Relaxed crystal structures

CuVSe2 (I-42d), relaxed in r2SCAN:
{"group": "I-42d", "cell": {"a": 5.56, "c": 11.364}, "sites": [["Cu", "4a", 0, 0, 0], ["V", "4b", 0, 0, 0.5], ["Se", "8d", 0.2456, 0.25, 0.125]]}
